Relaxed structures: Fd-3m YNi2(111) on Fm-3m Li2O(111)

3 cells of YNi2(111) on 7 of Li2O(111), with [1-21] along [2-31]; the film is strained by −1.8% and −1.8% in the plane and +1.5% along its normal. The learned potential PET-MAD placed the film on the substrate, for up to three pairs of terminations. DFT then relaxed up to 6 Å on each side of the interface, with the rest of the substrate held and the rest of the film rigid, and the same atoms of each slab alone.

The interface (98 Li, 36 Ni, 49 O and 18 Y atoms), relaxed in r2SCAN+rVV10:
201
Lattice="-1.6139 8.3859 0 -6.4555 -5.5906 0 0 0 43.2" pbc="T T F"
Li -6.454 -3.729 6.62
Li -4.84 -0.934 6.62
Li -1.612 -0.934 6.62
Li -6.454 1.861 6.62
Li -3.226 1.861 6.62
Li -4.84 4.656 6.62
Li -1.612 4.656 6.62
O -4.839 -2.797 7.247
O -6.453 -0.001 7.247
O -3.225 -0.001 7.247
O -8.067 2.794 7.247
O -4.839 2.794 7.247
O -1.611 2.794 7.247
O -3.225 5.589 7.247
Li -6.451 -1.863 7.906
Li -3.223 -1.863 7.906
Li -4.837 0.932 7.906
Li -1.61 0.932 7.906
Li -6.451 3.727 7.906
Li -3.223 3.727 7.906
Li -1.61 6.522 7.906
Li -4.841 -2.798 9.217
Li -6.455 -0.002 9.217
Li -3.227 -0.002 9.217
Li -4.841 2.793 9.217
Li -1.613 2.793 9.217
Li -3.227 5.588 9.217
Li -1.613 8.383 9.217
O -6.451 -1.864 9.874
O -3.223 -1.864 9.874
O -4.837 0.931 9.874
O -1.609 0.931 9.874
O -6.451 3.726 9.874
O -3.223 3.726 9.874
O -1.609 6.522 9.874
Li -6.454 -3.729 10.521
Li -4.84 -0.934 10.521
Li -1.613 -0.934 10.521
Li -6.454 1.862 10.521
Li -3.227 1.862 10.521
Li -4.84 4.657 10.521
Li -1.613 4.657 10.521
Li -6.455 -1.863 11.826
Li -3.228 -1.863 11.826
Li -4.842 0.932 11.826
Li -1.614 0.932 11.826
Li -6.455 3.727 11.826
Li -3.228 3.727 11.826
Li -1.614 6.522 11.826
O -6.455 -3.727 12.485
O -4.842 -0.932 12.485
O -1.614 -0.932 12.485
O -6.455 1.863 12.485
O -3.228 1.863 12.485
O -4.842 4.659 12.485
O -1.614 4.659 12.485
Li -4.842 -2.795 13.144
Li -6.455 0 13.144
Li -3.228 0 13.144
Li 0 0 13.144
Li -4.842 2.795 13.144
Li -1.614 2.795 13.144
Li -3.228 5.591 13.144
Li -6.455 -3.727 14.462
Li -4.842 -0.932 14.462
Li -1.614 -0.932 14.462
Li -6.455 1.863 14.462
Li -3.228 1.863 14.462
Li -4.842 4.659 14.462
Li -1.614 4.659 14.462
O -4.842 -2.795 15.121
O -6.455 0 15.121
O -3.228 0 15.121
O 0 0 15.121
O -4.842 2.795 15.121
O -1.614 2.795 15.121
O -3.228 5.591 15.121
Li -6.455 -1.863 15.78
Li -3.228 -1.863 15.78
Li -4.842 0.932 15.78
Li -1.614 0.932 15.78
Li -6.455 3.727 15.78
Li -3.228 3.727 15.78
Li -1.614 6.522 15.78
Li -4.842 -2.795 17.097
Li -6.455 0 17.097
Li -3.228 0 17.097
Li 0 0 17.097
Li -4.842 2.795 17.097
Li -1.614 2.795 17.097
Li -3.228 5.591 17.097
O -6.455 -1.863 17.756
O -3.228 -1.863 17.756
O -4.842 0.932 17.756
O -1.614 0.932 17.756
O -6.455 3.727 17.756
O -3.228 3.727 17.756
O -1.614 6.522 17.756
Li -6.455 -3.727 18.415
Li -4.842 -0.932 18.415
Li -1.614 -0.932 18.415
Li -6.455 1.863 18.415
Li -3.228 1.863 18.415
Li -4.842 4.659 18.415
Li -1.614 4.659 18.415
Li -6.445 -1.862 19.737
Li -3.23 -1.875 19.736
Li -1.628 0.916 19.722
Li -4.85 0.958 19.717
Li -6.466 3.742 19.738
Li -3.199 3.725 19.711
Li -1.612 6.535 19.715
O -6.453 -3.742 20.412
O -4.858 -0.927 20.37
O -1.635 -0.944 20.411
O -6.46 1.918 20.391
O -3.23 1.864 20.375
O -1.58 4.638 20.384
O -4.826 4.68 20.39
Li -3.302 -0.001 21.025
Li -6.447 0.075 21.013
Li -1.594 2.731 21.038
Li -4.788 2.874 21.025
Li -3.157 5.54 21.019
Li -4.838 -2.789 21.095
Li -0.069 -0.001 21.053
Li -4.978 -0.907 22.34
Li -3.245 1.84 22.317
Li -6.414 -3.801 22.426
Li -1.899 -0.995 22.418
Li -6.339 2.118 22.367
Li -1.481 4.443 22.411
Li -4.715 4.776 22.383
O -6.425 0.19 22.906
O -3.075 5.498 22.935
Li -1.594 6.519 22.868
O -0.074 -0.051 23.044
O -3.396 0.016 23.015
O -4.733 2.927 23.05
O -4.858 -2.715 23.11
O -1.622 2.641 23.062
Li -4.932 1.167 23.827
Li -1.856 0.802 23.916
Li -5.761 4.282 24.166
Li -6.548 -2.801 24.349
Li -6.849 -0.278 24.608
Y -3.089 3.371 24.635
Li -3.109 6.088 24.63
Y -4.051 -1.274 24.832
Y -7.588 2.55 25.217
Ni -3.449 1.148 26.515
Ni -4.314 5.303 26.547
Ni -5.08 -3.551 26.604
Ni -6.639 -1.676 26.589
Ni -1.859 -0.713 26.565
Ni -5.823 0.648 26.586
Ni -1.054 1.594 26.578
Ni -5.119 2.991 26.618
Ni -1.833 5.781 26.596
Y -2.632 3.469 27.908
Y -4.251 -1.198 28.046
Y -7.49 2.518 28.227
Ni -6.412 -3.064 28.627
Ni -4.788 1.596 28.618
Ni -3.191 6.255 28.631
Y -6.955 -0.309 29.2
Y -2.141 0.71 29.198
Y -5.299 4.392 29.204
Ni -6.139 -4.461 30.714
Ni -5.329 -2.132 30.715
Ni -2.91 -1.669 30.711
Ni -4.526 0.198 30.714
Ni -6.137 2.058 30.711
Ni -3.715 2.527 30.715
Ni -1.296 2.99 30.711
Ni -2.912 4.857 30.714
Ni -2.101 7.185 30.715
Y -6.942 -0.27 32.265
Y -2.101 0.662 32.265
Y -5.328 4.389 32.265
Ni -4.253 -1.201 32.751
Ni -7.481 2.526 32.751
Ni -2.64 3.458 32.751
Y -6.404 -3.065 33.365
Y -4.791 1.594 33.365
Y -3.177 6.253 33.365
Ni -3.987 -2.582 34.811
Ni -5.583 -0.741 34.81
Ni -3.19 -0.28 34.81
Ni -0.742 0.19 34.81
Ni -7.215 1.145 34.811
Ni -2.373 2.077 34.811
Ni -6.418 3.447 34.81
Ni -3.969 3.917 34.81
Ni -1.576 4.379 34.81
Y -6.404 -3.07 36.597
Y -4.791 1.589 36.597
Y -3.177 6.248 36.597
Ni -6.946 -0.274 36.661
Ni -2.105 0.658 36.661
Ni -5.332 4.385 36.661

The strained slab of Fd-3m YNi2(111) alone (36 Ni and 18 Y atoms), relaxed in r2SCAN+rVV10:
54
Lattice="-1.6139 8.3859 0 -6.4555 -5.5906 0 0 0 25.6" pbc="T T F"
Y -4.245 -1.146 7
Y -7.505 2.544 7
Y -2.635 3.497 6.999
Ni -5.053 -3.496 8.539
Ni -1.828 -0.686 8.545
Ni -5.87 0.687 8.545
Ni -3.437 1.168 8.535
Ni -5.068 3.038 8.542
Ni -4.264 5.355 8.542
Ni -1.827 5.817 8.536
Ni -6.674 -1.621 8.55
Ni -1.031 1.626 8.55
Y -4.249 -1.165 10.058
Y -7.474 2.56 10.06
Y -2.634 3.491 10.051
Ni -6.404 -3.028 10.58
Ni -4.791 1.63 10.581
Ni -3.176 6.291 10.582
Y -6.947 -0.236 11.144
Y -2.102 0.701 11.144
Y -5.328 4.427 11.138
Ni -6.134 -4.425 12.67
Ni -5.323 -2.096 12.671
Ni -2.904 -1.633 12.667
Ni -4.52 0.234 12.67
Ni -6.132 2.094 12.667
Ni -3.71 2.562 12.671
Ni -1.291 3.026 12.667
Ni -2.906 4.893 12.67
Ni -2.096 7.221 12.671
Y -6.937 -0.234 14.22
Y -2.095 0.697 14.22
Y -5.323 4.425 14.22
Ni -4.248 -1.166 14.707
Ni -7.476 2.561 14.707
Ni -2.634 3.493 14.707
Y -6.399 -3.029 15.321
Y -4.785 1.63 15.321
Y -3.171 6.288 15.321
Ni -3.982 -2.546 16.767
Ni -5.578 -0.706 16.766
Ni -3.185 -0.244 16.765
Ni -0.736 0.226 16.766
Ni -7.209 1.181 16.767
Ni -2.368 2.112 16.767
Ni -6.412 3.483 16.765
Ni -3.964 3.953 16.766
Ni -1.571 4.415 16.765
Y -6.399 -3.034 18.553
Ni -6.941 -0.238 18.617
Ni -2.099 0.694 18.617
Y -4.785 1.624 18.553
Ni -5.327 4.421 18.617
Y -3.171 6.283 18.553

The interface (98 Li, 36 Ni, 49 O and 18 Y atoms), relaxed in r2SCAN+rVV10:
201
Lattice="-1.6139 8.3859 0 -6.4555 -5.5906 0 0 0 43.2" pbc="T T F"
Li -6.454 -3.729 6.532
Li -4.84 -0.934 6.532
Li -1.612 -0.934 6.532
Li -6.454 1.861 6.532
Li -3.226 1.861 6.532
Li -4.84 4.656 6.532
Li -1.612 4.656 6.532
O -4.839 -2.797 7.159
O -6.453 -0.001 7.159
O -3.225 -0.001 7.159
O -8.067 2.794 7.159
O -4.839 2.794 7.159
O -1.611 2.794 7.159
O -3.225 5.589 7.159
Li -6.451 -1.863 7.818
Li -3.223 -1.863 7.818
Li -4.837 0.932 7.818
Li -1.61 0.932 7.818
Li -6.451 3.727 7.818
Li -3.223 3.727 7.818
Li -1.61 6.522 7.818
Li -4.841 -2.798 9.129
Li -6.455 -0.002 9.129
Li -3.227 -0.002 9.129
Li -4.841 2.793 9.129
Li -1.613 2.793 9.129
Li -3.227 5.588 9.129
Li -1.613 8.383 9.129
O -6.451 -1.864 9.787
O -3.223 -1.864 9.787
O -4.837 0.931 9.787
O -1.609 0.931 9.787
O -6.451 3.726 9.787
O -3.223 3.726 9.787
O -1.609 6.522 9.787
Li -6.454 -3.729 10.433
Li -4.84 -0.934 10.433
Li -1.613 -0.934 10.433
Li -6.454 1.862 10.433
Li -3.227 1.862 10.433
Li -4.84 4.657 10.433
Li -1.613 4.657 10.433
Li -6.455 -1.863 11.739
Li -3.228 -1.863 11.739
Li -4.842 0.932 11.739
Li -1.614 0.932 11.739
Li -6.455 3.727 11.739
Li -3.228 3.727 11.739
Li -1.614 6.522 11.739
O -6.455 -3.727 12.397
O -4.842 -0.932 12.397
O -1.614 -0.932 12.397
O -6.455 1.863 12.397
O -3.228 1.863 12.397
O -4.842 4.659 12.397
O -1.614 4.659 12.397
Li -4.842 -2.795 13.056
Li -6.455 0 13.056
Li -3.228 0 13.056
Li 0 0 13.056
Li -4.842 2.795 13.056
Li -1.614 2.795 13.056
Li -3.228 5.591 13.056
Li -6.455 -3.727 14.374
Li -4.842 -0.932 14.374
Li -1.614 -0.932 14.374
Li -6.455 1.863 14.374
Li -3.228 1.863 14.374
Li -4.842 4.659 14.374
Li -1.614 4.659 14.374
O -4.842 -2.795 15.033
O -6.455 0 15.033
O -3.228 0 15.033
O 0 0 15.033
O -4.842 2.795 15.033
O -1.614 2.795 15.033
O -3.228 5.591 15.033
Li -6.455 -1.863 15.692
Li -3.228 -1.863 15.692
Li -4.842 0.932 15.692
Li -1.614 0.932 15.692
Li -6.455 3.727 15.692
Li -3.228 3.727 15.692
Li -1.614 6.522 15.692
Li -4.842 -2.795 17.009
Li -6.455 0 17.009
Li -3.228 0 17.009
Li 0 0 17.009
Li -4.842 2.795 17.009
Li -1.614 2.795 17.009
Li -3.228 5.591 17.009
O -6.455 -1.863 17.668
O -3.228 -1.863 17.668
O -4.842 0.932 17.668
O -1.614 0.932 17.668
O -6.455 3.727 17.668
O -3.228 3.727 17.668
O -1.614 6.522 17.668
Li -6.455 -3.727 18.327
Li -4.842 -0.932 18.327
Li -1.614 -0.932 18.327
Li -6.455 1.863 18.327
Li -3.228 1.863 18.327
Li -4.842 4.659 18.327
Li -1.614 4.659 18.327
Li -6.433 -1.892 19.639
Li -4.853 0.927 19.624
Li -1.615 0.947 19.63
Li -6.43 3.725 19.629
Li -3.225 3.749 19.65
Li -1.625 6.519 19.623
Li -3.251 -1.863 19.659
O -6.465 -3.725 20.313
O -4.855 -0.941 20.308
O -1.631 -0.892 20.29
O -6.441 1.833 20.256
O -3.204 1.887 20.304
O -4.827 4.647 20.326
O -1.637 4.66 20.318
Li -6.511 -0.059 20.921
Li -3.241 0.074 20.931
Li -8.038 2.802 20.875
Li -4.799 2.768 20.939
Li -1.599 2.813 20.937
Li -4.841 -2.906 21.033
Li -3.24 5.685 20.971
Li -4.824 -0.935 22.189
Li -6.437 1.79 22.155
Li -1.617 -0.648 22.31
Li -3.147 1.964 22.432
Li -4.624 4.56 22.372
Li -1.753 4.595 22.358
Li -6.76 -3.911 22.472
O -7.96 2.73 22.749
O -6.515 -0.06 22.921
O -3.309 0.062 22.898
O -4.868 2.697 22.888
O -3.239 5.708 22.933
O -4.71 -2.836 22.98
O -1.593 2.877 23.079
Li -6.423 3.629 23.17
Li -1.682 6.586 23.215
Li -6.345 -1.916 23.333
Li -3.186 -1.764 23.33
Li -4.934 0.877 23.37
Li -3.052 3.787 24.367
Li -7.994 2.844 24.737
Ni -5.197 2.431 25.004
Ni -3.259 6.314 25.032
Y -2.766 0.6 25.098
Ni -0.882 2.628 25.052
Y -4.41 -3.217 25.334
Y -6.924 -0.002 25.359
Ni -4.893 0.601 26.938
Ni -6.546 2.482 26.948
Ni -2.478 7.507 26.933
Ni -6.606 -4.124 26.958
Ni -5.783 -1.744 27.045
Ni -3.319 -1.333 26.961
Ni -4.118 2.942 27.005
Ni -1.739 3.391 27.064
Ni -3.303 5.209 27.066
Y -2.505 1.031 28.366
Y -7.363 0.135 28.509
Y -5.76 4.741 28.486
Ni -4.663 -0.819 29.049
Ni -7.904 2.891 29.052
Ni -3.066 3.831 29.073
Y -6.848 -2.699 29.585
Y -5.18 1.963 29.573
Y -3.615 6.641 29.581
Ni -4.403 -2.226 31.123
Ni -6.015 -0.366 31.12
Ni -3.593 0.103 31.125
Ni -1.173 0.566 31.12
Ni -7.631 1.501 31.123
Ni -2.789 2.433 31.123
Ni -6.82 3.83 31.125
Ni -4.401 4.293 31.12
Ni -1.979 4.761 31.125
Y -6.821 -2.694 32.649
Y -5.207 1.965 32.649
Y -3.593 6.624 32.649
Ni -7.359 0.101 33.179
Ni -2.517 1.033 33.179
Ni -5.745 4.76 33.179
Y -4.67 -0.831 33.721
Y -7.898 2.896 33.721
Y -3.056 3.828 33.721
Ni -5.474 -3.162 35.241
Ni -7.088 -1.294 35.242
Ni -2.246 -0.362 35.242
Ni -6.28 1.036 35.241
Ni -3.86 1.497 35.241
Ni -1.439 1.968 35.241
Ni -5.474 3.365 35.242
Ni -4.666 5.695 35.241
Ni -2.246 6.156 35.241
Y -4.67 -0.835 36.781
Y -7.898 2.892 36.781
Y -3.056 3.824 36.781

The strained slab of Fd-3m YNi2(111) alone (36 Ni and 18 Y atoms), relaxed in r2SCAN+rVV10:
54
Lattice="-1.6139 8.3859 0 -6.4555 -5.5906 0 0 0 25.6" pbc="T T F"
Ni -6.821 -2.693 6.993
Y -7.359 0.102 7.031
Y -2.517 1.034 7.031
Ni -5.207 1.966 6.993
Y -5.745 4.761 7.031
Ni -3.593 6.625 6.993
Ni -6.563 -4.1 8.837
Ni -5.748 -1.748 8.838
Ni -3.348 -1.288 8.832
Ni -4.949 0.559 8.837
Ni -6.575 2.439 8.832
Ni -4.134 2.911 8.838
Ni -1.734 3.371 8.832
Ni -3.335 5.217 8.837
Ni -2.521 7.57 8.838
Y -7.375 0.107 10.275
Y -2.533 1.039 10.275
Y -5.761 4.766 10.275
Ni -4.681 -0.825 10.887
Ni -7.909 2.902 10.887
Ni -3.068 3.834 10.887
Y -6.839 -2.688 11.401
Y -5.225 1.971 11.401
Y -3.611 6.63 11.401
Ni -4.413 -2.222 12.946
Ni -6.025 -0.362 12.943
Ni -3.602 0.107 12.948
Ni -1.183 0.57 12.943
Ni -7.641 1.505 12.946
Ni -2.799 2.437 12.946
Ni -6.83 3.834 12.948
Ni -4.411 4.297 12.943
Ni -1.988 4.766 12.948
Y -6.83 -2.69 14.472
Y -5.216 1.969 14.472
Y -3.603 6.628 14.472
Ni -7.369 0.105 15.002
Ni -2.527 1.037 15.002
Ni -5.755 4.764 15.002
Y -4.68 -0.827 15.544
Y -7.908 2.9 15.544
Y -3.066 3.832 15.544
Ni -5.484 -3.157 17.064
Ni -7.098 -1.29 17.065
Ni -2.256 -0.358 17.065
Ni -6.29 1.04 17.064
Ni -3.87 1.501 17.064
Ni -1.448 1.972 17.064
Ni -5.484 3.369 17.065
Ni -4.676 5.699 17.064
Ni -2.256 6.16 17.064
Y -4.68 -0.831 18.604
Y -7.908 2.896 18.604
Y -3.066 3.828 18.604

The interface (98 Li, 36 Ni, 49 O and 18 Y atoms), relaxed in r2SCAN+rVV10:
201
Lattice="-1.6139 8.3859 0 -6.4555 -5.5906 0 0 0 44.8" pbc="T T F"
Li -6.454 -3.729 7.299
Li -4.84 -0.934 7.299
Li -1.612 -0.934 7.299
Li -6.454 1.861 7.299
Li -3.226 1.861 7.299
Li -4.84 4.656 7.299
Li -1.612 4.656 7.299
O -4.839 -2.797 7.926
O -6.453 -0.001 7.926
O -3.225 -0.001 7.926
O -8.067 2.794 7.926
O -4.839 2.794 7.926
O -1.611 2.794 7.926
O -3.225 5.589 7.926
Li -6.451 -1.863 8.585
Li -3.223 -1.863 8.585
Li -4.837 0.932 8.585
Li -1.61 0.932 8.585
Li -6.451 3.727 8.585
Li -3.223 3.727 8.585
Li -1.61 6.522 8.585
Li -4.841 -2.798 9.896
Li -6.455 -0.002 9.896
Li -3.227 -0.002 9.896
Li -4.841 2.793 9.896
Li -1.613 2.793 9.896
Li -3.227 5.588 9.896
Li -1.613 8.383 9.896
O -6.451 -1.864 10.554
O -3.223 -1.864 10.554
O -4.837 0.931 10.554
O -1.609 0.931 10.554
O -6.451 3.726 10.554
O -3.223 3.726 10.554
O -1.609 6.522 10.554
Li -6.454 -3.729 11.2
Li -4.84 -0.934 11.2
Li -1.613 -0.934 11.2
Li -6.454 1.862 11.2
Li -3.227 1.862 11.2
Li -4.84 4.657 11.2
Li -1.613 4.657 11.2
Li -6.455 -1.863 12.506
Li -3.228 -1.863 12.506
Li -4.842 0.932 12.506
Li -1.614 0.932 12.506
Li -6.455 3.727 12.506
Li -3.228 3.727 12.506
Li -1.614 6.522 12.506
O -6.455 -3.727 13.165
O -4.842 -0.932 13.165
O -1.614 -0.932 13.165
O -6.455 1.863 13.165
O -3.228 1.863 13.165
O -4.842 4.659 13.165
O -1.614 4.659 13.165
Li -4.842 -2.795 13.823
Li -6.455 0 13.823
Li -3.228 0 13.823
Li 0 0 13.823
Li -4.842 2.795 13.823
Li -1.614 2.795 13.823
Li -3.228 5.591 13.823
Li -6.455 -3.727 15.141
Li -4.842 -0.932 15.141
Li -1.614 -0.932 15.141
Li -6.455 1.863 15.141
Li -3.228 1.863 15.141
Li -4.842 4.659 15.141
Li -1.614 4.659 15.141
O -4.842 -2.795 15.8
O -6.455 0 15.8
O -3.228 0 15.8
O 0 0 15.8
O -4.842 2.795 15.8
O -1.614 2.795 15.8
O -3.228 5.591 15.8
Li -6.455 -1.863 16.459
Li -3.228 -1.863 16.459
Li -4.842 0.932 16.459
Li -1.614 0.932 16.459
Li -6.455 3.727 16.459
Li -3.228 3.727 16.459
Li -1.614 6.522 16.459
Li -4.842 -2.795 17.777
Li -6.455 0 17.777
Li -3.228 0 17.777
Li 0 0 17.777
Li -4.842 2.795 17.777
Li -1.614 2.795 17.777
Li -3.228 5.591 17.777
O -6.455 -1.863 18.436
O -3.228 -1.863 18.436
O -4.842 0.932 18.436
O -1.614 0.932 18.436
O -6.455 3.727 18.436
O -3.228 3.727 18.436
O -1.614 6.522 18.436
Li -6.455 -3.727 19.094
Li -4.842 -0.932 19.094
Li -1.614 -0.932 19.094
Li -6.455 1.863 19.094
Li -3.228 1.863 19.094
Li -4.842 4.659 19.094
Li -1.614 4.659 19.094
Li -3.242 -1.854 20.416
Li -6.461 -1.85 20.415
Li -4.824 0.934 20.414
Li -1.621 0.919 20.414
Li -6.453 3.733 20.404
Li -3.22 3.734 20.416
Li -1.616 6.503 20.409
O -1.614 4.661 20.981
O -6.435 -3.763 21.115
O -4.837 -0.966 21.061
O -1.579 -0.912 21.058
O -6.439 1.898 21.107
O -3.264 1.881 21.055
O -4.883 4.659 21.123
Li -4.87 -2.822 21.717
Li -3.214 -0.006 21.732
Li -6.394 0.057 21.725
Li -1.603 2.734 21.705
Li -8.029 2.782 21.671
Li -4.869 2.827 21.7
Li -3.3 5.625 21.723
Li -1.621 4.683 22.802
Li -4.827 -0.973 23.082
Li -1.531 -0.903 23.113
Li -3.28 1.89 23.066
Li -6.516 -3.792 23.317
Li -4.837 4.71 23.344
Li -6.447 1.84 23.398
O -6.444 -0.052 23.591
O -3.221 0.004 23.579
O -1.662 2.806 23.559
O -3.179 5.618 23.592
O -4.938 -2.693 24.17
O -4.721 2.841 24.201
O -1.647 8.302 24.202
Li -6.768 -1.762 24.31
Li -2.918 3.934 24.379
Li -1.548 6.032 24.511
Li -2.97 -1.639 24.562
Li -4.757 0.614 24.575
Li -1.961 1.068 24.566
Li -6.462 3.781 24.844
Y -5.182 -2.123 26.433
Y -1.996 7.882 26.427
Y -4.19 2.8 26.451
Ni -3.26 0.053 27.324
Ni -1.642 4.719 27.32
Ni -6.483 3.796 27.532
Y -6.012 0.752 27.927
Y -1.275 2.09 27.919
Y -4.093 5.716 27.911
Ni -5.151 -3.17 29.431
Ni -4.339 -0.904 29.39
Ni -1.902 -0.373 29.403
Ni -3.574 1.469 29.392
Ni -7.6 2.858 29.434
Ni -5.143 3.31 29.444
Ni -2.764 3.787 29.445
Ni -1.91 6.153 29.449
Ni -6.753 -1.363 29.461
Y -5.962 1.013 30.981
Y -1.126 1.922 30.979
Y -4.365 5.659 30.97
Ni -5.422 -1.791 31.534
Ni -3.816 2.854 31.532
Ni -2.209 7.527 31.532
Y -3.274 0.064 32.023
Y -6.504 3.798 32.032
Y -1.66 4.727 32.026
Ni -6.502 -2.72 33.589
Ni -4.096 -2.256 33.587
Ni -5.699 -0.405 33.588
Ni -0.857 0.527 33.588
Ni -7.324 1.471 33.587
Ni -4.888 1.939 33.589
Ni -2.482 2.403 33.587
Ni -4.085 4.254 33.588
Ni -3.274 6.597 33.589
Y -3.28 0.068 35.136
Y -6.508 3.795 35.136
Y -1.666 4.727 35.136
Ni -5.97 1.001 35.601
Ni -1.128 1.933 35.601
Ni -4.356 5.66 35.601
Y -5.432 -1.795 36.47
Y -3.818 2.864 36.47
Y -2.204 7.523 36.47
Ni -6.236 -4.127 37.579
Ni -3.013 -1.325 37.579
Ni -7.05 0.065 37.578
Ni -4.622 0.532 37.579
Ni -2.209 0.997 37.578
Ni -6.241 2.402 37.579
Ni -1.4 3.334 37.579
Ni -5.436 4.724 37.578
Ni -3.008 5.191 37.579

The strained slab of Fd-3m YNi2(111) alone (36 Ni and 18 Y atoms), relaxed in r2SCAN+rVV10:
54
Lattice="-1.6139 8.3859 0 -6.4555 -5.5906 0 0 0 24" pbc="T T F"
Y -5.4 -1.796 6.452
Y -3.787 2.863 6.452
Y -2.173 7.522 6.452
Ni -3.255 0.07 7.311
Ni -6.483 3.797 7.311
Ni -1.641 4.729 7.311
Y -5.939 1 7.842
Y -1.097 1.932 7.842
Y -4.325 5.659 7.842
Ni -5.153 -3.163 9.303
Ni -6.745 -1.329 9.312
Ni -4.359 -0.873 9.303
Ni -1.903 -0.398 9.312
Ni -3.539 1.495 9.303
Ni -7.587 2.854 9.303
Ni -5.131 3.329 9.312
Ni -2.745 3.786 9.303
Ni -1.925 6.154 9.303
Y -5.96 1.008 10.89
Y -1.119 1.94 10.89
Y -4.346 5.667 10.89
Ni -5.421 -1.788 11.415
Ni -3.807 2.871 11.415
Ni -2.193 7.529 11.415
Y -3.264 0.074 11.915
Y -6.492 3.801 11.915
Y -1.65 4.733 11.915
Ni -6.489 -2.715 13.475
Ni -4.083 -2.25 13.474
Ni -5.686 -0.4 13.474
Ni -0.845 0.532 13.474
Ni -7.311 1.477 13.474
Ni -4.875 1.944 13.475
Ni -2.469 2.409 13.474
Ni -4.072 4.259 13.474
Ni -3.261 6.603 13.475
Y -3.267 0.073 15.022
Y -6.495 3.801 15.022
Y -1.653 4.732 15.022
Ni -5.957 1.006 15.487
Ni -1.115 1.938 15.487
Ni -4.343 5.665 15.487
Y -5.419 -1.79 16.356
Y -3.805 2.869 16.356
Y -2.192 7.528 16.356
Ni -6.223 -4.121 17.466
Ni -3 -1.319 17.465
Ni -7.037 0.07 17.465
Ni -4.609 0.537 17.466
Ni -2.196 1.002 17.465
Ni -6.228 2.408 17.465
Ni -1.387 3.339 17.465
Ni -5.424 4.729 17.465
Ni -2.995 5.196 17.466
